Relaxed structures: amorphous Zr89Ti11 oxide

A learned potential made each cell by melting and quenching, and DFT then relaxed it at 0 K.

A cell of the glass, with its volume free (O68Ti4Zr30), relaxed in r2SCAN+rVV10:
102
Lattice="10.757 0 0 0 10.757 0 0 0 10.757" pbc="T T T"
Zr 8.406 2.093 0.107
O 3.419 5.535 0.129
O 1.617 3.212 0.267
O 3.853 10.226 0.389
Zr 8.609 5.939 0.528
O 1.504 0.348 0.658
O 10.263 2.079 0.84
O 6.493 2.451 0.798
O 8.536 0.197 1.002
O 6.705 5.676 1.019
O 8.637 7.956 0.995
Zr 1.52 6.755 1.08
Zr 4.979 6.769 1.139
Zr 5.101 0.867 1.264
O 8.539 3.856 1.347
Zr 3.284 3.676 1.407
O 3.182 7.874 1.515
Zr 10.746 3.869 1.594
O 0.694 8.517 1.742
O 10.278 6.15 1.845
Zr 2.28 9.85 1.867
O 1.768 5.01 2.119
O 6.352 10.253 2.119
O 4.749 4.959 2.263
Zr 6.592 3.874 2.415
O 4.443 2.347 2.564
O 5.6 7.648 2.912
Zr 9.81 7.897 2.941
O 4.023 10.691 2.965
Zr 8.189 0.235 3.054
O 2.122 2.937 3.145
O 7.17 2.052 3.335
O 1.762 0.283 3.529
O 7.83 5.281 3.475
O 8.277 9.023 3.451
O 10.455 4.109 3.635
Ti 3.113 1.568 3.912
Zr 5.476 9.468 3.861
O 9.76 0.898 3.964
Ti 1.438 4.648 4.23
O 1.573 6.424 4.225
O 0.279 8.995 4.211
Zr 6.43 6.411 4.437
O 5.894 3.99 4.516
O 9.709 6.798 4.727
O 6.803 10.742 4.838
Zr 0.372 0.115 5.118
Zr 9.188 4.833 5.217
O 4.568 6.289 5.186
O 4.483 1.672 5.37
Zr 6.636 2.051 5.368
O 6.342 8.251 5.43
O 2.782 4.033 5.452
O 4.102 9.588 5.539
O 8.497 2.929 5.585
Zr 0.668 7.62 5.645
O 1.981 1.509 5.655
O 0.415 4.546 5.969
Zr 4.638 4.399 6.052
O 7.361 5.796 6.134
O 9.302 9.478 6.408
O 2.48 7.383 6.652
Zr 4.437 7.816 6.732
O 1.114 9.583 6.659
Zr 7.379 9.711 6.719
Zr 3.314 0.36 6.85
O 10.352 1.054 6.852
O 7.508 0.976 7.068
O 6.199 3.362 7.095
Zr 1.81 3.237 7.21
O 9.048 4.582 7.444
O 5.084 5.892 7.546
Zr 9.034 2.451 7.561
O 0.024 7.168 7.562
O 3.797 3.539 7.888
O 5.902 8.827 7.891
Ti 10.039 10.281 8.04
O 4.796 0.795 8.14
Zr 7.076 5.124 8.109
O 3.27 9.515 8.124
O 2.096 1.465 8.283
O 1.964 5.098 8.349
O 0.15 3.245 8.424
Zr 1.678 8.174 8.457
Zr 10.646 5.388 8.651
O 8.398 9.56 8.81
Ti 3.761 5.407 9.003
O 3.664 7.316 9.011
Zr 5.45 2.509 9.142
O 7.654 3.025 9.14
O 0.565 9.784 9.186
O 9.616 1.14 9.256
O 8.313 6.194 9.311
O 5.494 4.57 9.513
Zr 4.814 9.673 9.454
Zr 0.902 1.563 10.026
O 0.934 6.963 9.961
O 6.261 0.268 10.188
O 10.232 4.787 10.511
O 4.111 2.337 10.662
O 5.918 8.293 10.68
Zr 7.691 9.399 10.718

A cell of the glass, with its volume free (O68Ti4Zr30), relaxed in r2SCAN+rVV10:
102
Lattice="10.6419 0 0 0 10.6419 0 0 0 10.6419" pbc="T T T"
Zr 5.882 8.081 0.053
O 7.878 8.901 0.248
O 2.4 10.205 0.23
Zr 7.425 0.387 0.582
O 5.692 1.562 0.599
O 0.51 1.394 0.936
O 4.948 5.147 0.938
O 1.271 7.982 0.897
O 8.375 2.076 1.051
O 9.487 6.866 1.104
Zr 10.082 3.163 1.215
Zr 6.295 3.514 1.189
O 8.092 4.575 1.157
Zr 0.834 5.91 1.25
O 3.263 1.625 1.257
O 1.55 3.86 1.33
O 4.095 7.913 1.378
Zr 9.959 8.81 1.664
O 6.642 7.257 1.914
O 5.998 9.994 1.908
Ti 1.829 0.672 2.055
O 8.591 10.363 2.241
O 2.714 5.859 2.325
Zr 4.776 1.001 2.533
O 10.179 4.814 2.458
Zr 2.418 8.394 2.622
O 4.585 3.163 2.678
Zr 8.378 5.953 2.679
O 0.801 9.849 2.693
Zr 4.839 6.354 2.774
O 3.327 10.224 2.843
O 6.658 2.001 2.921
Zr 2.671 3.857 2.975
Ti 7.008 8.95 3.041
O 6.514 4.936 3.159
O 0.653 7.217 3.194
O 10.064 2.273 3.281
O 8.674 8.036 3.39
O 2.018 1.886 3.512
Zr 8.398 1.256 3.759
O 3.471 7.511 4.089
O 5.824 8.037 4.137
O 4.137 4.936 4.379
Zr 5.75 3.38 4.538
O 7.457 10.08 4.486
O 4.812 1.353 4.59
O 9.138 5.661 4.552
O 1.395 4.197 4.682
O 7.779 2.938 4.893
Zr 0.554 6.144 4.949
Zr 0.552 2.195 5.043
O 9.705 0.688 5.383
Ti 4.481 8.424 5.415
Zr 8.74 8.717 5.504
O 2.958 9.555 5.58
O 0.044 8.302 5.809
Zr 8.491 4.501 6.078
O 6.334 4.677 6.089
O 1.764 1.045 6.246
Zr 3.821 0.897 6.254
O 2.025 6.418 6.316
O 7.769 7.215 6.293
O 5.295 9.908 6.343
O 4.291 3.088 6.361
Zr 3.674 5.139 6.447
O 9.89 2.962 6.516
O 4.725 7.039 6.56
O 10.28 5.494 6.746
Zr 1.446 9.48 6.948
O 8.306 9.847 7.142
O 7.177 1.795 7.36
Zr 9.147 1.262 7.481
Zr 6.474 6.585 7.714
O 7.84 4.927 7.975
Zr 6.325 10.393 8.035
O 4.816 1.236 8.088
O 2.469 4.699 8.097
O 10.585 10.385 8.097
Zr 5.832 3.183 8.185
O 4.99 5.108 8.174
Zr 0.856 5.962 8.239
O 2.931 9.834 8.329
O 1.262 7.953 8.389
O 6.79 8.448 8.553
O 9.477 6.977 8.967
Zr 8.988 8.927 9.077
O 2.03 1.611 9.161
O 9.985 2.005 9.214
O 7.958 0.29 9.276
O 4.309 7.274 9.489
Ti 0.559 0.797 9.742
O 4.303 3.148 9.684
O 6.918 3.595 9.846
Zr 3.766 5.117 9.851
Zr 8.454 5.316 9.89
O 6.788 6.43 9.864
Zr 2.618 8.383 9.893
O 5.335 10.021 9.906
Zr 3.753 1.001 9.957
O 2.017 6.147 10.124
O 10.384 4.694 10.279
O 10.236 9.743 10.497
